Relaxed structures from a DFT study of interstitial Cl in amorphous In-Ga oxide (In:Ga = 1:2)

They can include metastable forms and reference structures, such as a clean host or a free molecule. Learned potentials proposed many of the starting structures, and made any amorphous part.

A periodic cell (ClGa48In24O108, charge -1), relaxed in r2SCAN:
181
Lattice="13.1128 0 0 0 13.1128 0 0 0 13.1128" pbc="T T T"
O 7.694 11.753 0.022
Ga 6.17 8.607 0.096
O 12.445 12.57 0.051
Ga 2.011 6.949 0.291
In 7.005 5.071 0.437
In 11.699 10.64 0.379
O 1.957 10.986 0.422
O 11.363 7.199 0.533
O 10.732 4.177 0.589
O 8.05 3.213 0.653
In 12.82 3.947 0.689
O 3.376 5.797 0.686
Ga 1.084 12.638 0.71
O 3.009 2.772 0.945
In 9.347 7.643 0.974
O 7.737 8.96 0.989
O 5.83 0.697 1.075
In 11.245 0.95 1.118
O 4.685 8.794 1.145
In 3.959 10.989 1.32
O 1.039 7.835 1.53
O 10.182 9.748 1.481
Ga 4.171 1.457 1.553
O 12.931 2.057 1.678
In 8.465 10.97 1.784
Ga 9.362 3.79 1.861
Ga 12.535 7.012 1.93
O 3.434 12.977 2.092
In 3.812 4.351 2.204
O 8.308 5.343 2.152
O 12.973 5.268 2.263
O 5.559 5.779 2.254
O 12.631 10.293 2.4
O 5.836 11.24 2.45
O 10.79 12.482 2.408
O 10.1 2.248 2.478
O 0.654 12.811 2.547
O 8.22 12.94 2.54
Ga 4.737 7.551 2.559
Ga 6.426 13.043 2.691
O 4.79 2.618 2.898
O 10.026 7.609 2.966
In 1.324 9.14 3.098
Ga 11.037 9.244 3.131
O 2.881 10.427 3.05
Ga 0.175 1.494 3.436
O 3.144 7.297 3.395
O 12.492 8.023 3.535
Ga 12.239 11.819 3.487
Ga 6.862 5.339 3.582
O 2.395 4.016 3.703
Ga 0.69 4.626 3.74
O 5.936 8.354 3.732
O 8.129 10.15 3.733
In 2.36 12.379 3.808
In 9.741 0.719 3.865
Ga 6.27 10.15 3.888
O 7.128 3.567 4.027
O 12.763 3.165 4.172
O 5.982 0.539 4.375
O 11.998 0.454 4.443
O 1.787 1.279 4.416
Ga 9.61 6.579 4.417
O 10.807 10.555 4.441
Ga 5.742 2.389 4.55
O 9.997 4.768 4.522
O 7.8 6.542 4.63
O 5.412 5.811 4.999
O 0.506 5.859 5.002
Ga 9.084 10.991 5.035
O 0.372 11.425 4.981
Ga 2.637 2.711 5.164
Ga 11.297 3.563 5.186
Ga 3.055 7.414 5.229
O 1.566 8.587 5.258
O 8.63 12.736 5.265
O 10.042 2.228 5.448
Ga 6.265 7.448 5.406
O 6.066 10.86 5.545
O 4.367 3.214 5.562
In 12.671 7.564 5.62
O 2.93 11.698 5.615
In 8.434 3.472 5.667
O 10.501 7.513 5.752
O 4.562 8.244 5.983
Ga 6.987 0.109 6.198
O 6.847 2.055 6.271
Ga 4.351 4.98 6.258
O 2.783 5.95 6.321
In 12.77 12.852 6.336
Ga 4.537 11.413 6.363
O 1.646 3.508 6.494
In 1.502 10.259 6.504
O 12.064 4.337 6.636
Ga 0.922 5.168 6.714
O 9.131 10.235 6.745
Ga 10.532 8.979 6.93
O 7.225 7.88 6.954
O 12.347 9.144 6.99
O 7.696 4.666 7.131
O 5.257 12.904 7.133
O 2.912 1.491 7.407
O 12.978 1.41 7.514
O 0.032 6.586 7.497
O 10.982 12.781 7.535
O 3.554 10.309 7.604
Ga 4.689 8.782 7.736
O 7.858 12.558 7.762
O 4.976 4.788 7.944
Ga 7.739 9.437 7.905
Ga 1.386 2.375 7.98
In 8.484 6.344 7.96
O 0.948 11.669 7.963
In 6.34 3.229 8.119
O 9.512 8.141 8.299
Ga 4.142 0.627 8.382
Ga 11.766 4.292 8.412
O 6.022 9.864 8.419
Ga 9.52 11.821 8.377
O 1.556 9.039 8.608
Ga 11.582 1.003 8.701
O 10.032 5.03 8.743
O 4.382 7.316 8.709
O 8.126 2.352 8.787
O 0.493 4.071 8.823
Ga 0.158 7.854 8.791
O 10.929 10.528 8.957
O 11.053 2.68 9.123
Ga 2.488 10.755 9.211
O 5.48 1.584 9.263
Ga 9.379 3.421 9.432
O 8.522 10.327 9.384
In 7.38 0.517 9.498
Ga 5.401 5.831 9.504
In 12.72 11.278 9.531
O 7.205 6.603 9.669
O 3.694 12.362 9.716
Ga 10.176 9.039 9.824
O 11.84 8.188 9.945
O 9.387 13.028 9.898
Cl 1.556 1.427 10.04
O 12.041 0.024 10.225
O 6.077 4.092 10.151
O 1.025 6.777 10.173
In 2.938 7.706 10.188
O 3.593 9.704 10.311
In 5.368 10.63 10.313
O 1.289 11.007 10.683
In 0.818 4.683 10.832
O 6.675 12.129 10.781
O 4.306 6.278 10.961
O 11.724 5.342 11.095
Ga 5.553 2.677 11.2
O 9.224 3.569 11.251
O 2.794 3.98 11.347
Ga 7.796 7.231 11.29
O 9.185 8.519 11.332
Ga 10.565 12.878 11.311
O 6.508 9.322 11.538
In 8.274 10.586 11.504
Ga 3.452 13 11.511
O 7.029 1.46 11.662
O 4.18 1.586 11.772
In 12.437 7.29 11.76
O 10.315 11.153 11.909
Ga 10.255 4.903 12.063
O 0.507 3.048 12.193
Ga 4.027 5.017 12.209
O 2.386 8.277 12.196
Ga 1.462 9.875 12.166
Ga 2.316 2.415 12.332
O 12.824 9.332 12.348
Ga 8.578 2.211 12.36
O 10.018 1.061 12.539
O 8.887 6.102 12.49
O 4.628 11.857 12.479
O 2.09 0.503 12.641
O 6.488 6.878 12.609
Ga 6.32 12.878 12.591
O 0.664 5.858 12.746
O 5.41 3.943 12.779

A periodic cell (ClGa48In24O108, charge -1), relaxed in HSE06:
181
Lattice="13.1128 0 0 0 13.1128 0 0 0 13.1128" pbc="T T T"
O 7.683 11.723 0.012
Ga 6.184 8.609 0.096
O 12.436 12.56 0.069
Ga 2.017 6.955 0.289
In 6.996 5.078 0.442
In 11.697 10.634 0.382
O 1.964 11.001 0.402
O 11.369 7.219 0.536
O 8.047 3.228 0.619
O 10.725 4.186 0.597
In 12.797 3.941 0.695
O 3.368 5.785 0.675
Ga 1.077 12.637 0.705
O 3.033 2.768 0.935
In 9.364 7.653 0.974
O 7.753 8.948 0.984
O 5.836 0.69 1.083
In 11.232 0.943 1.121
O 4.71 8.8 1.154
In 3.951 11.004 1.327
O 1.059 7.831 1.544
O 10.185 9.761 1.49
Ga 4.183 1.458 1.563
O 12.894 2.061 1.686
Ga 9.343 3.778 1.844
In 8.453 10.951 1.772
Ga 12.548 7.022 1.921
O 3.448 12.985 2.109
In 3.806 4.349 2.189
O 8.285 5.317 2.153
O 12.976 5.275 2.241
O 5.546 5.781 2.261
O 12.629 10.302 2.407
O 10.8 12.507 2.431
O 10.06 2.233 2.461
O 5.816 11.242 2.464
O 0.658 12.821 2.545
O 8.221 12.905 2.539
Ga 4.747 7.559 2.569
Ga 6.431 13.034 2.696
O 4.786 2.632 2.897
O 10.025 7.61 2.958
O 2.845 10.448 3.028
In 1.315 9.148 3.097
Ga 11.037 9.247 3.134
Ga 0.164 1.5 3.438
O 3.158 7.316 3.403
O 12.493 8.029 3.526
Ga 12.243 11.827 3.49
Ga 6.85 5.341 3.585
O 2.379 4.039 3.678
Ga 0.673 4.641 3.727
O 8.119 10.162 3.727
O 5.934 8.357 3.751
In 2.355 12.397 3.803
In 9.733 0.716 3.859
Ga 6.267 10.151 3.892
O 7.113 3.576 4.046
O 12.752 3.181 4.16
O 6.004 0.557 4.373
O 1.79 1.302 4.394
Ga 9.604 6.579 4.406
O 10.796 10.56 4.432
O 12.005 0.463 4.455
O 9.989 4.774 4.538
Ga 5.731 2.396 4.552
O 7.798 6.544 4.619
O 5.424 5.81 5.01
O 0.488 5.863 4.995
Ga 9.078 10.994 5.028
O 0.36 11.441 4.994
Ga 2.616 2.749 5.131
Ga 11.288 3.569 5.183
Ga 3.058 7.421 5.23
O 1.569 8.6 5.251
O 8.628 12.739 5.26
O 10.027 2.239 5.422
Ga 6.27 7.445 5.417
O 4.347 3.22 5.546
O 6.048 10.852 5.543
In 12.679 7.577 5.617
O 2.93 11.695 5.593
In 8.427 3.479 5.659
O 10.514 7.512 5.72
O 4.564 8.227 6.002
Ga 6.994 0.13 6.208
O 6.843 2.068 6.283
Ga 4.354 4.979 6.255
O 2.783 5.941 6.296
In 12.747 12.851 6.338
Ga 4.531 11.425 6.356
O 1.642 3.506 6.498
In 1.502 10.272 6.491
O 12.068 4.324 6.634
Ga 0.917 5.168 6.695
O 9.124 10.218 6.73
Ga 10.52 8.961 6.901
O 7.245 7.868 6.958
O 12.325 9.153 6.961
O 5.257 12.905 7.133
O 7.746 4.645 7.16
O 12.998 1.387 7.527
O 2.929 1.509 7.462
O 0.052 6.593 7.483
O 3.549 10.319 7.592
O 10.99 12.772 7.56
Ga 4.667 8.784 7.745
O 7.871 12.573 7.763
O 5.014 4.795 7.925
Ga 7.729 9.439 7.888
Ga 1.394 2.375 7.992
In 8.491 6.336 7.982
O 0.944 11.656 7.958
In 6.356 3.226 8.133
O 9.538 8.119 8.287
Ga 4.154 0.62 8.402
Ga 11.771 4.271 8.406
O 6.015 9.849 8.419
Ga 9.519 11.814 8.397
O 1.558 9.036 8.585
Ga 11.608 0.995 8.714
O 4.379 7.316 8.719
O 8.12 2.348 8.83
O 0.482 4.063 8.844
O 10.051 5.021 8.755
Ga 0.188 7.832 8.8
O 10.927 10.529 8.994
O 11.048 2.663 9.102
Ga 2.482 10.739 9.203
O 5.501 1.573 9.264
Ga 9.389 3.417 9.431
O 8.516 10.317 9.361
In 7.38 0.505 9.503
Ga 5.404 5.826 9.5
In 12.721 11.278 9.513
O 7.214 6.584 9.68
O 3.682 12.361 9.726
Ga 10.195 9.011 9.806
O 11.867 8.179 9.948
O 9.366 12.993 9.926
Cl 1.523 1.433 10.064
O 6.054 4.08 10.143
O 12.029 0.004 10.232
O 1.056 6.77 10.169
In 2.957 7.7 10.205
O 3.606 9.696 10.286
In 5.375 10.615 10.308
O 1.274 10.969 10.665
In 0.816 4.689 10.842
O 6.661 12.12 10.777
O 4.317 6.271 10.96
O 11.728 5.352 11.124
Ga 5.559 2.667 11.201
O 9.245 3.565 11.249
O 2.784 3.987 11.347
Ga 7.807 7.228 11.293
O 9.182 8.521 11.301
Ga 10.558 12.866 11.322
O 6.514 9.331 11.543
In 8.279 10.588 11.479
Ga 3.453 13.005 11.517
O 7.028 1.449 11.671
O 4.168 1.595 11.75
In 12.438 7.292 11.767
O 10.3 11.156 11.94
Ga 10.253 4.906 12.07
O 0.518 3.074 12.216
Ga 4.026 5.01 12.201
O 2.391 8.286 12.197
Ga 1.454 9.875 12.168
Ga 8.581 2.209 12.345
Ga 2.32 2.419 12.33
O 12.826 9.324 12.373
O 10.02 1.06 12.54
O 8.901 6.117 12.499
O 4.623 11.872 12.495
O 2.091 0.507 12.648
O 6.505 6.882 12.612
Ga 6.321 12.862 12.598
O 0.665 5.885 12.741
O 5.419 3.955 12.767
